Relaxed crystal structures

ZnCoS2 (P-4m2), relaxed in r2SCAN+rVV10:
{"group": "P-4m2", "cell": {"a": 3.747, "c": 5.295}, "sites": [["Co", "1a", 0, 0, 0], ["Zn", "1c", 0.5, 0.5, 0.5], ["S", "2g", 0, 0.5, 0.242]]}

CuZn2GaS4 (I-4), relaxed in r2SCAN+rVV10:
{"group": "I-4", "cell": {"a": 5.317, "c": 10.663}, "sites": [["Zn", "2a", 0, 0, 0], ["Ga", "2b", 0, 0, 0.5], ["Zn", "2c", 0, 0.5, 0.25], ["Cu", "2d", 0, 0.5, 0.75], ["S", "8g", 0.2566, 0.2508, 0.1258]]}

Zn3CoS4 (P-43m), relaxed in r2SCAN+rVV10:
{"group": "P-43m", "cell": {"a": 5.345}, "sites": [["Co", "1a", 0, 0, 0], ["Zn", "3c", 0, 0.5, 0.5], ["S", "4e", 0.2473, 0.2473, 0.2473]]}

ZnCo2S3 (I-4m2), relaxed in r2SCAN+rVV10:
{"group": "I-4m2", "cell": {"a": 3.721, "c": 15.833}, "sites": [["Zn", "2a", 0, 0, 0], ["Co", "4e", 0, 0, 0.331], ["S", "4f", 0, 0.5, 0.0869], ["S", "2d", 0, 0.5, 0.75]]}

ZnMnS2 (P-4m2), relaxed in r2SCAN+rVV10:
{"group": "P-4m2", "cell": {"a": 3.821, "c": 5.525}, "sites": [["Mn", "1a", 0, 0, 0], ["Zn", "1c", 0.5, 0.5, 0.5], ["S", "2g", 0, 0.5, 0.2579]]}

Co9S8 (Fm-3m), relaxed in r2SCAN+rVV10:
{"group": "Fm-3m", "cell": {"a": 9.679}, "sites": [["Co", "4b", 0.5, 0.5, 0.5], ["Co", "32f", 0.1264, 0.1264, 0.1264], ["S", "8c", 0.25, 0.25, 0.25], ["S", "24e", 0.2618, 0, 0]]}

ZnCoS2 (I-42d), relaxed in r2SCAN+rVV10:
{"group": "I-42d", "cell": {"a": 5.309, "c": 10.557}, "sites": [["Zn", "4a", 0, 0, 0], ["Co", "4b", 0, 0, 0.5], ["S", "8d", 0.2595, 0.25, 0.125]]}

Zn2CoS3 (I-4m2), relaxed in r2SCAN+rVV10:
{"group": "I-4m2", "cell": {"a": 3.763, "c": 15.977}, "sites": [["Co", "2a", 0, 0, 0], ["Zn", "4e", 0, 0, 0.3349], ["S", "4f", 0, 0.5, 0.0799], ["S", "2d", 0, 0.5, 0.75]]}

ZnCoS2 (R3m), relaxed in r2SCAN+rVV10:
{"group": "R3m", "cell": {"a": 3.742, "c": 18.42}, "sites": [["Co", "3a", 0, 0, 0], ["Zn", "3a", 0, 0, 0.5011], ["S", "3a", 0, 0, 0.1238], ["S", "3a", 0, 0, 0.6274]]}

ZnCoS2 (Pmc21), relaxed in r2SCAN+rVV10:
{"group": "Pmc2_1", "cell": {"a": 3.738, "b": 6.482, "c": 6.165}, "sites": [["Co", "2a", 0, 0.334, 0], ["Zn", "2b", 0.5, 0.8321, 0.0023], ["S", "2a", 0, 0.3382, 0.3697], ["S", "2b", 0.5, 0.8285, 0.3802]]}

ZnS (F-43m), no spin, relaxed in r2SCAN+rVV10:
{"group": "F-43m", "cell": {"a": 5.368}, "sites": [["Zn", "4a", 0, 0, 0], ["S", "4c", 0.25, 0.25, 0.25]]}

ZnCoS2 (P-4m2), relaxed in r2SCAN+rVV10:
{"group": "P-4m2", "cell": {"a": 3.74, "c": 10.606}, "sites": [["Co", "2g", 0, 0.5, 0.1203], ["Zn", "2g", 0, 0.5, 0.6287], ["S", "1a", 0, 0, 0], ["S", "2f", 0.5, 0.5, 0.2421], ["S", "1d", 0, 0, 0.5]]}
